Trigonal CaCd5P4 from first principles

CaCd5P4 was derived from CaMg5P4 (P-3m1; itself a constructed crystal) by replacing Mg by Cd.

We optimised the atoms and lattice with plane-wave r2SCAN in our DFT code, keeping the symmetry. For comparison we relaxed it with the hybrid HSE06 (our DFT code), PBEsol (VASP) and the machine-learned potential PET-OMat-S.

Computing times, on virtual CPUs of a shared Intel Xeon server
Method | k-points | One run
r2SCAN (our DFT code) | 10×10×3 | 2.5 min on 2 CPUs
r2SCAN (VASP) | 10×10×3 | not given
PBEsol (VASP) | 10×10×3 | not given
MS1 (VASP) | 10×10×3 | not given
r2SCAN (our DFT code, second run) | 10×10×3 | 2.4 min on 2 CPUs
HSE06 (our DFT code) | 10×10×3 | 6.9 min on 16 CPUs
PET-OMat-S | n/a | 1.3 s on 1 CPU
One run is the wall time to compute the 10-atom cell from scratch, at fixed geometry with those k-points, plus any analysis of its bands, orbitals and charges, which differs between methods.

A machine-learned potential finds that this structure, once disturbed, distorts and gains at least 25 meV per atom. The formation energy's elemental references include orthorhombic P. The density of states is a broadened average over interpolated bands, and can be 20% or more from the value at the Fermi level itself.

Trigonal, P-3m1 (No. 164), with a = 4.262 Å, c = 13.951 Å
Cd 1b (0, 0, 1/2), 2d (1/3, 2/3, 0.1853), 2d (2/3, 1/3, 0.3221)
P 2d (1/3, 2/3, 0.3875), 2d (2/3, 1/3, 0.1218)
Ca 1a (0, 0, 0)

Property | Method and value
Band gap (eV) | r2SCAN gives 0.24, HSE06 gives 0.55, PBEsol gives 0.00
Formation energy (eV/atom) | r2SCAN gives −0.387, HSE06 gives −0.351, PBEsol gives −0.267, PET-OMat-S gives −0.269
Volume per atom (Å³) | r2SCAN gives 21.95, HSE06 gives 22.00, PBEsol gives 21.26, PET-OMat-S gives 22.39
Density of states at E_F (states/eV per atom) | PBEsol gives 0.10

At 0 K, PET-OMat-S finds it unstable against strain.